Relaxed structures: P42/mnm MoO2(100) on R-3m KPrTe2(10-14)

10 cells of MoO2(100) on 3 of KPrTe2(10-14), with [010] along [20-2-1]; the film is strained by +2.6% and −1.1% in the plane and −0.6% along its normal. The learned potential PET-MAD placed the film on the substrate, for up to three pairs of terminations. DFT then relaxed up to 6 Å on each side of the interface, with the rest of the substrate held and the rest of the film rigid, and the same atoms of each slab alone.

The interface (21 K, 50 Mo, 100 O, 21 Pr and 42 Te atoms), relaxed in r2SCAN+rVV10:
234
Lattice="0 9.7197 0 -13.8784 0 0 0 0 48" pbc="T T F"
Te -11.56 8.751 6.611
Te -6.934 8.751 6.611
Te -2.307 8.751 6.611
K -13.873 6.1 6.772
K -9.247 6.1 6.772
K -4.62 6.1 6.772
Te -11.564 3.392 6.93
Te -6.938 3.392 6.93
Te -2.312 3.392 6.93
Pr -13.875 1.121 7.01
Pr -9.249 1.121 7.01
Pr -4.623 1.121 7.01
Te -9.253 1.257 10.136
Te -4.627 1.257 10.136
Te -0.001 1.257 10.136
Pr -11.565 3.522 10.162
Pr -6.939 3.522 10.162
Pr -2.313 3.522 10.162
K -11.565 8.35 10.151
K -6.939 8.35 10.151
K -2.313 8.35 10.151
Te -9.257 5.741 10.295
Te -4.63 5.741 10.295
Te -0.004 5.741 10.295
Te -11.565 3.548 13.416
Te -6.939 3.548 13.416
Te -2.313 3.548 13.416
K -9.252 0.912 13.551
K -4.626 0.912 13.551
K 0 0.912 13.551
Pr -9.252 5.772 13.551
Pr -4.626 5.772 13.551
Pr 0 5.772 13.551
Te -11.565 7.997 13.686
Te -6.939 7.997 13.686
Te -2.313 7.997 13.686
Te -9.252 5.75 16.763
Te -4.626 5.75 16.763
Te 0 5.75 16.763
K -11.565 3.114 16.898
K -6.939 3.114 16.898
K -2.313 3.114 16.898
Pr -11.565 7.974 16.898
Pr -6.939 7.974 16.898
Pr -2.313 7.974 16.898
Te -9.252 0.479 17.034
Te -4.626 0.479 17.034
Te 0 0.479 17.034
Te -11.565 7.951 20.11
Te -6.939 7.951 20.11
Te -2.313 7.951 20.11
Pr -9.252 0.456 20.245
Pr -4.626 0.456 20.245
Pr 0 0.456 20.245
K -9.252 5.316 20.245
K -4.626 5.316 20.245
K 0 5.316 20.245
Te -11.565 2.681 20.38
Te -6.939 2.681 20.38
Te -2.313 2.681 20.38
Te -13.872 0.434 23.446
Te -9.253 0.433 23.443
Te -4.623 0.422 23.39
Pr -6.936 2.687 23.541
Pr -2.307 2.688 23.555
K -6.959 7.511 23.565
K -2.288 7.511 23.6
Pr -11.563 2.679 23.651
K -11.563 7.503 23.698
Te -4.625 4.951 23.763
Te -9.235 4.905 23.931
Te -0.006 4.903 23.929
Te -6.821 2.388 26.632
Te -2.417 2.404 26.655
K -4.657 9.401 26.674
Te -11.556 2.5 26.809
K -9.083 9.521 26.876
K -0.148 9.527 26.89
Pr -4.632 4.587 27.019
Pr -9.075 4.475 27.204
Pr -0.137 4.502 27.218
Te -11.528 6.918 27.57
Te -2.356 6.938 27.734
Te -6.947 6.916 27.878
O -4.589 0.468 29.021
O -12.958 0.34 29.107
O -10.086 0.344 29.109
O -7.437 0.318 29.177
O -1.727 0.271 29.192
O -7.455 4.266 29.315
O -1.627 4.347 29.261
O -4.555 4.578 29.301
O -10.033 4.641 29.377
O -12.985 4.69 29.388
Mo -11.484 5.634 30.009
Mo -3.007 5.563 30.179
Mo -6.097 5.465 30.265
Mo -3.231 0.708 30.364
Mo -11.523 0.757 30.353
Mo -5.949 0.752 30.38
Mo -8.462 5.494 30.364
Mo -0.638 5.474 30.431
Mo -8.791 0.658 30.502
Mo -0.363 0.681 30.499
O -12.888 1.997 31.089
O -10.141 1.971 31.113
O -4.576 6.627 31.097
O -12.873 6.7 31.087
O -10.178 6.7 31.102
O -7.384 1.886 31.178
O -4.557 1.928 31.173
O -1.83 1.88 31.153
O -7.268 6.689 31.336
O -1.848 6.733 31.318
O -11.529 4.38 31.629
O -11.52 9.138 31.615
O -5.958 9.115 31.596
O -3.201 9.094 31.608
O -3.175 4.326 31.674
O -8.727 9.001 31.711
O -0.427 9.046 31.719
O -5.975 4.201 31.764
O -0.466 4.243 31.844
O -8.715 4.278 31.815
Mo -12.749 3.233 32.721
Mo -10.285 3.247 32.704
Mo -4.438 3.218 32.723
Mo -12.765 7.943 32.686
Mo -10.277 7.937 32.682
Mo -4.606 7.928 32.667
Mo -7.355 3.164 32.789
Mo -1.957 3.176 32.761
Mo -7.206 7.996 32.762
Mo -1.912 7.999 32.774
O -8.739 2.094 33.703
O -5.995 2.091 33.715
O -0.418 2.123 33.653
O -11.523 6.844 33.738
O -3.227 6.905 33.747
O -8.742 6.958 33.686
O -0.414 6.951 33.687
O -3.206 2.032 33.772
O -11.524 2.059 33.751
O -5.927 6.886 33.759
O -12.888 4.492 34.148
O -10.147 4.495 34.143
O -12.89 9.341 34.105
O -10.153 9.342 34.111
O -4.588 9.349 34.104
O -7.338 9.361 34.111
O -1.813 9.361 34.12
O -7.357 4.482 34.166
O -4.562 4.489 34.15
O -1.834 4.488 34.153
Mo -11.52 0.704 35.158
Mo -8.745 0.704 35.158
Mo -5.969 0.704 35.158
Mo -3.193 0.704 35.158
Mo -0.417 0.704 35.158
Mo -11.52 5.564 35.158
Mo -8.745 5.564 35.158
Mo -5.969 5.564 35.158
Mo -3.193 5.564 35.158
Mo -0.417 5.564 35.158
O -12.908 1.754 36.225
O -10.133 1.754 36.225
O -7.357 1.754 36.225
O -4.581 1.754 36.225
O -1.805 1.754 36.225
O -12.908 6.614 36.225
O -10.133 6.614 36.225
O -7.357 6.614 36.225
O -4.581 6.614 36.225
O -1.805 6.614 36.225
O -11.522 4.192 36.581
O -8.746 4.192 36.581
O -5.971 4.192 36.581
O -3.195 4.192 36.581
O -0.419 4.192 36.581
O -11.522 9.052 36.581
O -8.746 9.052 36.581
O -5.971 9.052 36.581
O -3.195 9.052 36.581
O -0.419 9.052 36.581
Mo -12.91 3.12 37.561
Mo -10.134 3.12 37.561
Mo -7.358 3.12 37.561
Mo -4.583 3.12 37.561
Mo -1.807 3.12 37.561
Mo -12.91 7.98 37.561
Mo -10.134 7.98 37.561
Mo -7.358 7.98 37.561
Mo -4.583 7.98 37.561
Mo -1.807 7.98 37.561
O -11.52 2.081 38.703
O -8.744 2.081 38.703
O -5.969 2.081 38.703
O -3.193 2.081 38.703
O -0.417 2.081 38.703
O -11.52 6.941 38.703
O -8.744 6.941 38.703
O -5.969 6.941 38.703
O -3.193 6.941 38.703
O -0.417 6.941 38.703
O -12.91 4.433 39.115
O -10.134 4.433 39.115
O -7.358 4.433 39.115
O -4.583 4.433 39.115
O -1.807 4.433 39.115
O -12.91 9.293 39.115
O -10.134 9.293 39.115
O -7.358 9.293 39.115
O -4.583 9.293 39.115
O -1.807 9.293 39.115
Mo -11.524 0.724 39.965
Mo -8.749 0.724 39.965
Mo -5.973 0.724 39.965
Mo -3.197 0.724 39.965
Mo -0.421 0.724 39.965
Mo -11.524 5.584 39.965
Mo -8.749 5.584 39.965
Mo -5.973 5.584 39.965
Mo -3.197 5.584 39.965
Mo -0.421 5.584 39.965
O -12.914 0.912 41.269
O -10.139 0.912 41.269
O -7.363 0.912 41.269
O -4.587 0.912 41.269
O -1.812 0.912 41.269
O -12.914 5.772 41.269
O -10.139 5.772 41.269
O -7.363 5.772 41.269
O -4.587 5.772 41.269
O -1.812 5.772 41.269

The strained slab of P42/mnm MoO2(100) alone (50 Mo and 100 O atoms), relaxed in r2SCAN+rVV10:
150
Lattice="0 9.7197 0 -13.8784 0 0 0 0 25.6" pbc="T T F"
O -7.341 0.828 6.634
O -10.126 5.69 6.633
O -12.839 0.789 6.684
O -1.843 0.775 6.69
O -1.745 5.643 6.688
O -4.629 5.651 6.684
O -10.13 0 7.094
O -4.554 0.061 7.066
O -12.911 4.912 7.073
O -7.336 4.86 7.094
Mo -11.608 0.758 8.048
Mo -8.661 0.836 7.987
Mo -6.026 0.872 8.004
Mo -0.399 0.96 8.046
Mo -5.858 5.617 8.048
Mo -11.44 5.73 8.004
Mo -8.805 5.697 7.985
Mo -3.189 5.82 8.046
Mo -3.077 0.747 8.057
Mo -0.512 5.606 8.053
O -10.147 1.966 8.769
O -4.507 1.972 8.777
O -12.959 6.83 8.777
O -7.318 6.825 8.769
O -1.811 2.045 8.9
O -12.877 2.061 8.907
O -7.364 2.094 8.887
O -4.59 6.918 8.909
O -1.776 6.903 8.903
O -10.103 6.954 8.888
O -8.798 4.438 9.339
O -3.19 4.422 9.288
O -11.464 4.458 9.332
O -8.667 9.296 9.339
O -6 9.318 9.329
O -0.398 9.282 9.287
O -5.89 4.334 9.412
O -0.461 4.338 9.427
O -11.577 9.195 9.411
O -3.129 9.195 9.425
Mo -12.77 3.334 10.435
Mo -10.143 3.295 10.437
Mo -7.457 3.327 10.424
Mo -4.423 3.296 10.424
Mo -1.952 3.316 10.448
Mo -13.042 8.156 10.424
Mo -10.013 8.186 10.424
Mo -7.318 8.154 10.437
Mo -4.699 8.193 10.436
Mo -1.635 8.175 10.448
O -8.761 2.213 11.437
O -5.954 2.258 11.37
O -0.405 2.288 11.397
O -11.513 7.117 11.372
O -8.704 7.074 11.435
O -3.184 7.148 11.397
O -11.49 2.207 11.454
O -3.188 2.173 11.475
O -0.4 7.033 11.475
O -5.976 7.065 11.455
O -10.124 4.644 11.825
O -4.54 4.647 11.816
O -12.877 4.66 11.814
O -7.357 4.656 11.806
O -1.82 4.656 11.83
O -12.925 9.507 11.816
O -10.11 9.516 11.806
O -7.341 9.504 11.825
O -4.59 9.521 11.813
O -1.768 9.516 11.829
Mo -11.508 0.86 12.857
Mo -8.733 0.86 12.857
Mo -5.957 0.86 12.857
Mo -3.182 0.86 12.857
Mo -0.406 0.86 12.857
Mo -11.508 5.72 12.857
Mo -8.733 5.72 12.857
Mo -5.957 5.72 12.857
Mo -3.182 5.72 12.857
Mo -0.406 5.72 12.857
O -12.896 1.91 13.924
O -10.121 1.91 13.924
O -7.345 1.91 13.924
O -4.569 1.91 13.924
O -1.794 1.91 13.924
O -12.896 6.77 13.924
O -10.121 6.77 13.924
O -7.345 6.77 13.924
O -4.569 6.77 13.924
O -1.794 6.77 13.924
O -11.511 4.348 14.28
O -8.735 4.348 14.28
O -5.959 4.348 14.28
O -3.183 4.348 14.28
O -0.408 4.348 14.28
O -11.511 9.208 14.28
O -8.735 9.208 14.28
O -5.959 9.208 14.28
O -3.183 9.208 14.28
O -0.408 9.208 14.28
Mo -12.898 3.276 15.26
Mo -10.122 3.276 15.26
Mo -7.347 3.276 15.26
Mo -4.571 3.276 15.26
Mo -1.795 3.276 15.26
Mo -12.898 8.136 15.26
Mo -10.122 8.136 15.26
Mo -7.347 8.136 15.26
Mo -4.571 8.136 15.26
Mo -1.795 8.136 15.26
O -11.508 2.237 16.402
O -8.733 2.237 16.402
O -5.957 2.237 16.402
O -3.181 2.237 16.402
O -0.406 2.237 16.402
O -11.508 7.097 16.402
O -8.733 7.097 16.402
O -5.957 7.097 16.402
O -3.181 7.097 16.402
O -0.406 7.097 16.402
O -12.898 4.589 16.814
O -10.122 4.589 16.814
O -7.347 4.589 16.814
O -4.571 4.589 16.814
O -1.795 4.589 16.814
O -12.898 9.449 16.814
O -10.122 9.449 16.814
O -7.347 9.449 16.814
O -4.571 9.449 16.814
O -1.795 9.449 16.814
Mo -11.513 0.88 17.664
Mo -8.737 0.88 17.664
Mo -5.961 0.88 17.664
Mo -3.185 0.88 17.664
Mo -0.41 0.88 17.664
Mo -11.513 5.739 17.664
Mo -8.737 5.739 17.664
Mo -5.961 5.739 17.664
Mo -3.185 5.739 17.664
Mo -0.41 5.739 17.664
O -12.903 1.068 18.968
O -10.127 1.068 18.968
O -7.351 1.068 18.968
O -4.575 1.068 18.968
O -1.8 1.068 18.968
O -12.903 5.928 18.968
O -10.127 5.928 18.968
O -7.351 5.928 18.968
O -4.575 5.928 18.968
O -1.8 5.928 18.968
